Relaxed structures: Pnma SrRuO3(010) on Ibam SiS2(110)

2 cells of SrRuO3(010) on 2 of SiS2(110), with [001] along [001]; the film is strained by −0.5% and −0.8% in the plane and +0.7% along its normal. The learned potential PET-MAD placed the film on the substrate, for up to three pairs of terminations. DFT then relaxed up to 6 Å on each side of the interface, with the rest of the substrate held and the rest of the film rigid, and the same atoms of each slab alone.

The interface (36 O, 12 Ru, 32 S, 16 Si and 12 Sr atoms), relaxed in r2SCAN+rVV10:
108
Lattice="5.5245 0 0 0 11.0119 0 0 0 43.2" pbc="T T F"
S 5.522 2.63 6.687
S 2.76 8.136 6.687
S 2.758 4.526 7.92
S 5.52 10.031 7.92
Si 1.377 2.942 8.283
Si 4.142 2.942 8.282
Si 1.38 8.448 8.282
Si 4.139 8.447 8.283
S 2.76 1.352 8.621
S 5.523 6.858 8.621
S 5.521 3.262 9.875
S 2.759 8.768 9.875
S 2.762 5.273 11.56
S 0 10.779 11.56
S 2.762 1.712 12.703
S 0 7.218 12.703
Si 1.381 0.148 13.138
Si 4.143 0.148 13.138
Si 1.381 5.654 13.138
Si 4.143 5.654 13.138
S 0 4.09 13.573
S 2.762 9.596 13.573
S 0 0.529 14.716
S 2.762 6.035 14.716
S 2.762 2.446 16.37
S 0 7.952 16.37
S 0 4.391 17.514
S 2.762 9.897 17.514
Si 1.381 2.827 17.948
Si 4.143 2.827 17.948
Si 1.381 8.333 17.948
Si 4.143 8.333 17.948
S 0 1.263 18.383
S 2.762 6.769 18.383
S 2.763 3.21 19.523
S 0 8.723 19.519
S 4.084 7.039 22.144
S 4.293 1.554 22.152
S 1.268 4.869 22.157
S 1.48 10.398 22.15
Si 2.871 0.487 23.299
Si 2.686 5.954 23.296
Si 0.108 0.453 23.384
Si 5.451 5.974 23.384
S 1.516 1.822 24.32
S 4.034 4.62 24.33
S 1.369 7.324 24.311
S 4.18 10.128 24.321
O 5.365 2.982 26.524
O 5.362 8.487 26.534
O 0.188 0.23 26.599
Ru 1.384 1.78 26.642
Ru 4.159 4.535 26.636
O 0.171 5.739 26.597
Ru 1.372 7.285 26.636
Ru 4.173 10.043 26.628
O 2.639 8.779 26.845
O 2.901 0.516 26.916
O 2.639 3.273 26.861
O 2.887 6.019 26.92
Sr 4.153 1.864 28.532
Sr 1.408 4.616 28.535
Sr 4.146 7.372 28.53
Sr 1.413 10.116 28.53
O 1.113 1.776 28.652
O 4.44 4.467 28.651
O 1.115 7.285 28.651
O 4.434 9.973 28.65
O 2.974 0.578 30.371
O 2.585 3.332 30.38
O 2.973 6.084 30.37
O 2.585 8.838 30.382
Ru 1.408 1.758 30.575
Ru 4.151 4.511 30.575
Ru 1.408 7.265 30.575
Ru 4.151 10.017 30.574
O 0.195 0.205 30.803
O 5.365 2.96 30.826
O 0.195 5.711 30.804
O 5.364 8.466 30.825
Sr 4.177 1.628 32.528
O 1.702 1.771 32.528
Sr 1.378 4.381 32.528
O 3.853 4.524 32.528
Sr 4.177 7.134 32.528
O 1.702 7.277 32.528
Sr 1.378 9.887 32.528
O 3.853 10.03 32.528
O 0.176 0.214 34.276
O 5.379 2.967 34.276
O 0.176 5.72 34.276
O 5.379 8.473 34.276
Ru 1.396 1.751 34.503
Ru 4.159 4.504 34.503
Ru 1.396 7.257 34.503
Ru 4.159 10.01 34.503
O 2.938 0.536 34.73
O 2.617 3.289 34.73
O 2.938 6.042 34.73
O 2.617 8.795 34.73
O 1.091 1.731 36.479
Sr 4.141 1.874 36.479
O 4.464 4.484 36.479
Sr 1.415 4.627 36.479
O 1.091 7.237 36.479
Sr 4.141 7.38 36.479
O 4.464 9.99 36.479
Sr 1.415 10.133 36.479

The slab of Ibam SiS2(110) alone (32 S and 16 Si atoms), relaxed in r2SCAN+rVV10:
48
Lattice="5.5245 0 0 0 11.0119 0 0 0 30.72" pbc="T T F"
S 5.522 2.63 6.504
S 2.76 8.136 6.504
S 2.758 4.526 7.737
S 5.52 10.031 7.737
Si 1.377 2.942 8.1
Si 4.142 2.942 8.099
Si 1.38 8.448 8.099
Si 4.139 8.447 8.1
S 2.76 1.352 8.438
S 5.523 6.858 8.438
S 5.521 3.262 9.692
S 2.759 8.768 9.692
S 2.762 5.273 11.377
S 0 10.779 11.377
S 2.762 1.712 12.52
S 0 7.218 12.52
Si 1.381 0.148 12.955
Si 4.143 0.148 12.955
Si 1.381 5.654 12.955
Si 4.143 5.654 12.955
S 0 4.09 13.39
S 2.762 9.596 13.39
S 0 0.529 14.533
S 2.762 6.035 14.533
S 2.762 2.446 16.187
S 0 7.952 16.187
S 0 4.391 17.33
S 2.762 9.897 17.33
Si 1.381 2.827 17.765
Si 4.143 2.827 17.765
Si 1.381 8.333 17.765
Si 4.143 8.333 17.765
S 0 1.263 18.2
S 2.762 6.769 18.2
S 2.762 3.213 19.343
S 0 8.719 19.343
S 0.004 5.213 21.013
S 2.768 10.72 21.016
S 0.005 1.615 22.268
S 2.766 7.12 22.263
Si 1.389 0.026 22.614
Si 4.146 0.027 22.614
Si 1.382 5.532 22.611
Si 4.15 5.532 22.61
S 2.766 3.953 22.984
S 0.005 9.459 22.985
S 2.767 0.335 24.207
S 0.004 5.842 24.203

The strained slab of Pnma SrRuO3(010) alone (36 O, 12 Ru and 12 Sr atoms), relaxed in r2SCAN+rVV10:
60
Lattice="5.5245 0 0 0 11.0119 0 0 0 24" pbc="T T F"
O 0.127 0.303 7.013
O 5.432 3.056 7.013
O 0.127 5.809 7.013
O 5.432 8.562 7.013
Ru 1.348 1.797 7.296
Ru 4.211 4.551 7.296
Ru 1.348 7.303 7.296
Ru 4.211 10.056 7.296
O 2.873 0.508 7.449
O 2.686 3.261 7.449
O 2.873 6.014 7.449
O 2.686 8.767 7.449
Sr 4.121 1.885 9.106
Sr 1.437 4.638 9.106
Sr 4.121 7.391 9.106
Sr 1.437 10.144 9.106
O 1.05 1.752 9.207
O 4.509 4.505 9.207
O 1.05 7.258 9.207
O 4.509 10.011 9.207
O 2.96 0.579 10.908
O 2.598 3.332 10.908
O 2.96 6.084 10.908
O 2.598 8.838 10.908
Ru 1.409 1.774 11.164
Ru 4.149 4.527 11.164
Ru 1.409 7.28 11.164
Ru 4.149 10.033 11.164
O 0.197 0.218 11.381
O 5.361 2.971 11.381
O 0.197 5.724 11.381
O 5.361 8.477 11.381
Sr 4.178 1.647 13.101
O 1.703 1.79 13.101
Sr 1.38 4.4 13.101
O 3.855 4.543 13.101
Sr 4.178 7.153 13.101
O 1.703 7.296 13.101
Sr 1.38 9.905 13.101
O 3.855 10.049 13.101
O 0.177 0.232 14.85
O 5.381 2.985 14.85
O 0.177 5.738 14.85
O 5.381 8.491 14.85
Ru 1.398 1.77 15.077
Ru 4.16 4.523 15.077
Ru 1.398 7.276 15.077
Ru 4.16 10.028 15.077
O 2.94 0.554 15.303
O 2.618 3.307 15.303
O 2.94 6.06 15.303
O 2.618 8.813 15.303
O 1.093 1.75 17.052
Sr 4.142 1.893 17.052
O 4.465 4.503 17.052
Sr 1.416 4.646 17.052
O 1.093 7.255 17.052
Sr 4.142 7.398 17.052
O 4.465 10.008 17.052
Sr 1.416 10.152 17.052

The interface (36 O, 12 Ru, 32 S, 16 Si and 12 Sr atoms), relaxed in r2SCAN+rVV10:
108
Lattice="5.5245 0 0 0 11.0119 0 0 0 44.8" pbc="T T F"
S 5.522 2.63 7.234
S 2.76 8.136 7.234
S 2.758 4.526 8.467
S 5.52 10.031 8.467
Si 1.377 2.942 8.83
Si 4.142 2.942 8.829
Si 1.38 8.448 8.829
Si 4.139 8.447 8.83
S 2.76 1.352 9.168
S 5.523 6.858 9.168
S 5.521 3.262 10.422
S 2.759 8.768 10.422
S 2.762 5.273 12.107
S 0 10.779 12.107
S 2.762 1.712 13.25
S 0 7.218 13.25
Si 1.381 0.148 13.685
Si 4.143 0.148 13.685
Si 1.381 5.654 13.685
Si 4.143 5.654 13.685
S 0 4.09 14.12
S 2.762 9.596 14.12
S 0 0.529 15.263
S 2.762 6.035 15.263
S 2.762 2.446 16.917
S 0 7.952 16.917
S 0 4.391 18.061
S 2.762 9.897 18.061
Si 1.381 2.827 18.495
Si 4.143 2.827 18.495
Si 1.381 8.333 18.495
Si 4.143 8.333 18.495
S 0 1.263 18.93
S 2.762 6.769 18.93
S 2.762 3.202 20.08
S 0 8.708 20.08
S 5.472 5.106 21.719
S 2.76 10.561 21.667
S 5.5 1.512 22.86
S 2.734 7.038 22.968
Si 1.375 10.962 23.241
Si 4.086 5.417 23.313
Si 1.333 5.468 23.301
Si 4.141 10.919 23.254
S 2.685 3.863 23.738
S 0.018 9.376 23.732
S 2.759 0.304 24.832
S 5.47 5.779 24.903
O 1.476 1.529 27.439
O 3.922 4.251 27.445
O 1.524 7.037 27.438
O 3.953 9.764 27.444
Sr 4.057 1.644 27.582
Sr 1.373 4.368 27.565
Sr 4.072 7.157 27.572
Sr 1.373 9.878 27.559
O 5.273 5.864 29.237
O 5.265 0.361 29.251
O 0.164 3.114 29.258
O 0.173 8.62 29.253
Ru 1.327 1.525 29.398
Ru 4.1 4.281 29.397
Ru 1.339 7.031 29.395
Ru 4.106 9.785 29.399
O 2.93 2.684 29.573
O 2.499 5.434 29.564
O 2.94 8.188 29.575
O 2.499 10.94 29.551
Sr 4.085 1.409 31.413
O 1.105 1.531 31.402
Sr 1.354 4.161 31.412
O 4.336 4.294 31.401
Sr 4.087 6.914 31.413
O 1.102 7.038 31.4
Sr 1.356 9.667 31.409
O 4.335 9.799 31.403
O 2.88 2.747 33.116
O 2.559 5.5 33.116
O 2.88 8.253 33.116
O 2.559 11.006 33.116
Ru 1.338 1.532 33.343
Ru 4.101 4.285 33.343
Ru 1.338 7.037 33.343
Ru 4.101 9.79 33.343
O 5.321 0.316 33.57
O 0.118 3.069 33.57
O 5.321 5.822 33.57
O 0.118 8.575 33.57
O 1.644 1.511 35.318
Sr 4.119 1.655 35.318
O 3.796 4.264 35.318
Sr 1.32 4.407 35.318
O 1.644 7.017 35.318
Sr 4.119 7.16 35.318
O 3.796 9.77 35.318
Sr 1.32 9.914 35.318
O 5.321 0.316 37.067
O 0.118 3.069 37.067
O 5.321 5.822 37.067
O 0.118 8.575 37.067
Ru 1.338 1.532 37.294
Ru 4.101 4.285 37.294
Ru 1.338 7.037 37.294
Ru 4.101 9.79 37.294
O 2.88 2.747 37.521
O 2.559 5.5 37.521
O 2.88 8.253 37.521
O 2.559 11.006 37.521

The strained slab of Pnma SrRuO3(010) alone (36 O, 12 Ru and 12 Sr atoms), relaxed in r2SCAN+rVV10:
60
Lattice="5.5245 0 0 0 11.0119 0 0 0 24" pbc="T T F"
O 1.497 1.511 6.938
O 3.942 4.263 6.938
O 1.497 7.017 6.938
O 3.942 9.769 6.938
Sr 4.058 1.63 7.127
Sr 1.38 4.383 7.127
Sr 4.058 7.136 7.127
Sr 1.38 9.889 7.127
O 5.282 0.345 8.771
O 0.158 3.098 8.772
O 5.282 5.851 8.771
O 0.158 8.604 8.772
Ru 1.335 1.523 8.919
Ru 4.104 4.276 8.919
Ru 1.335 7.029 8.919
Ru 4.104 9.782 8.919
O 2.928 2.688 9.085
O 2.511 5.441 9.085
O 2.928 8.194 9.085
O 2.511 10.947 9.085
Sr 4.086 1.404 10.938
O 1.098 1.531 10.927
Sr 1.353 4.157 10.938
O 4.341 4.284 10.927
Sr 4.086 6.91 10.938
O 1.098 7.037 10.927
Sr 1.353 9.663 10.938
O 4.341 9.79 10.927
O 2.88 2.739 12.648
O 2.559 5.492 12.648
O 2.88 8.245 12.648
O 2.559 10.998 12.648
Ru 1.338 1.523 12.874
Ru 4.101 4.276 12.874
Ru 1.338 7.029 12.874
Ru 4.101 9.782 12.874
O 5.321 0.308 13.101
O 0.118 3.061 13.101
O 5.321 5.814 13.101
O 0.118 8.567 13.101
O 1.644 1.503 14.85
Sr 4.119 1.646 14.85
O 3.796 4.256 14.85
Sr 1.32 4.399 14.85
O 1.644 7.009 14.85
Sr 4.119 7.152 14.85
O 3.796 9.762 14.85
Sr 1.32 9.905 14.85
O 5.321 0.308 16.599
O 0.118 3.061 16.599
O 5.321 5.814 16.599
O 0.118 8.567 16.599
Ru 1.338 1.523 16.825
Ru 4.101 4.276 16.825
Ru 1.338 7.029 16.825
Ru 4.101 9.782 16.825
O 2.88 2.739 17.052
O 2.559 5.492 17.052
O 2.88 8.245 17.052
O 2.559 10.998 17.052
